Relaxed structures from a DFT study of the aqueous cleavage of the Si-Si bond of Si(OH)-Si under the dimer of a nine-atom cage cut from Si(100) and capped with H (a cluster model of silicon) by HF; 3 further explicit waters

They can include metastable forms and fragments. Learned potentials proposed many of the starting structures.

The reactants' complex (1 F, 21 H, 4 O and 9 Si atoms, singlet), relaxed in B3LYP-D4 in a continuum of water:
35
pbc="F F F"
O 1.997 -0.143 -1.161
Si 0.382 0.251 -0.987
Si -0.946 -0.766 -2.639
Si -3.035 -0.799 -1.561
Si -2.407 -1.802 0.468
Si -0.584 -0.449 1.081
Si -1.554 1.491 1.991
Si -2.152 2.643 0.033
Si -3.759 1.403 -1.156
Si -0.097 2.556 -1.104
F 3.888 -0.254 2.592
O 2.616 -2.714 -0.46
O 3.62 1.294 0.37
O 3.008 -2.441 2.151
H 2.634 0.396 -0.604
H -0.502 -2.162 -2.912
H -0.941 -0.011 -3.922
H -4.074 -1.554 -2.316
H -1.989 -3.211 0.223
H -3.487 -1.808 1.492
H 0.379 -1.122 1.995
H -0.561 2.294 2.758
H -2.703 1.191 2.887
H -2.642 4.029 0.272
H -5.03 1.366 -0.379
H -4.044 2.078 -2.454
H -0.159 3.065 -2.501
H 0.919 3.354 -0.359
H 2.126 -2.521 2.549
H 2.868 -2.563 1.164
H 2.437 -1.801 -0.793
H 3.716 0.799 1.213
H 3.177 2.123 0.609
H 3.401 -3.016 -0.942
H 3.497 -1.194 2.402

The products' complex (1 F, 21 H, 4 O and 9 Si atoms, singlet), relaxed in B3LYP-D4 in a continuum of water:
35
pbc="F F F"
O -0.976 1.524 -0.073
Si -1.842 0.336 0.642
Si -2.299 -1.54 -0.737
Si -1.166 -3.296 0.349
Si -1.302 -2.698 2.622
Si -0.714 -0.422 2.563
Si 1.589 -0.283 2.141
Si 2.168 -1.287 0.096
Si 1.113 -3.366 -0.211
Si 1.739 0.068 -1.774
F -3.292 0.96 1.093
O 0.815 3.491 0.615
O -1.306 2.505 -2.47
O 0.7 4.294 -2.02
H 2.641 -0.372 -2.873
H -3.763 -1.812 -0.699
H -1.884 -1.347 -2.15
H -1.794 -4.617 0.064
H -2.688 -2.87 3.137
H -0.379 -3.497 3.471
H -1.096 0.335 3.787
H 2.324 -0.983 3.232
H 2.032 1.138 2.133
H 3.643 -1.52 0.123
H 1.773 -4.39 0.647
H 1.28 -3.788 -1.63
H 2.009 1.5 -1.491
H 0.342 -0.084 -2.242
H 1.656 3.083 0.873
H 0.197 2.734 0.49
H -0.584 3.184 -2.422
H -1.027 1.881 -3.158
H -1.151 1.833 -1.019
H 0.429 5.224 -2.049
H 0.814 4.085 -1.059

An intermediate (1 F, 21 H, 4 O and 9 Si atoms, singlet), relaxed in B3LYP-D4 in a continuum of water:
35
pbc="F F F"
O 0.303 -2.445 -1.072
Si -0.557 -1.082 -0.426
Si -2.857 -0.947 0.112
Si -3.003 1.237 0.997
Si -1.562 2.447 -0.407
Si 0.376 1.113 -0.374
Si 1.427 1.589 1.667
Si 0.077 0.353 3.132
Si -2.083 1.273 3.159
Si 0.047 -1.661 1.922
F -0.974 -0.748 -2.176
O 0.774 -0.339 -4.132
O 2.221 -1.853 -2.674
O 3.829 -0.499 -1.16
H 0.673 -3.036 -0.399
H -3.8 -1.059 -1.04
H -3.297 -1.94 1.133
H -4.396 1.772 1.028
H -2.132 2.521 -1.783
H -1.345 3.846 0.06
H 1.238 1.415 -1.554
H 2.821 1.057 1.704
H 1.501 3.05 1.954
H 0.619 0.285 4.521
H -2.058 2.672 3.675
H -2.949 0.486 4.084
H -0.824 -2.659 2.625
H 1.436 -2.221 2.063
H 0.038 -0.377 -3.474
H 1.055 0.59 -4.151
H 1.755 -1.209 -3.329
H 2.865 -1.307 -2.099
H 1.468 -2.155 -2.045
H 3.735 0.456 -1.312
H 3.582 -0.624 -0.228

An intermediate (1 F, 21 H, 4 O and 9 Si atoms, singlet), relaxed in B3LYP-D4 in a continuum of water:
35
pbc="F F F"
O 0.423 2.248 0.211
Si 1.192 1.385 -0.981
Si 0.008 1.351 -3.037
Si -0.292 -0.945 -3.457
Si 1.646 -1.893 -2.516
Si 1.695 -0.85 -0.411
Si -0.056 -1.766 0.865
Si -2.165 -1.206 -0.017
Si -2.14 -1.804 -2.291
Si -2.554 1.114 0.28
F 2.598 2.199 -1.186
O 2.903 0.418 3.188
O 0.913 1.992 2.749
O -1.231 0.956 3.706
H -0.595 2.075 0.212
H 0.891 1.941 -4.084
H -1.256 2.13 -2.99
H -0.408 -1.216 -4.918
H 2.857 -1.559 -3.316
H 1.554 -3.375 -2.407
H 3.009 -0.958 0.29
H 0.077 -1.272 2.266
H 0.167 -3.241 0.913
H -3.121 -2.177 0.613
H -2.115 -3.286 -2.469
H -3.385 -1.318 -2.957
H -3.882 1.223 -0.443
H -3.106 0.998 1.701
H -1.097 0.003 3.84
H 1.703 1.358 2.894
H 3.702 0.918 3.425
H 0.064 1.559 3.134
H 0.768 2.104 1.749
H 3.163 -0.119 2.421
H -1.929 1.012 3.022
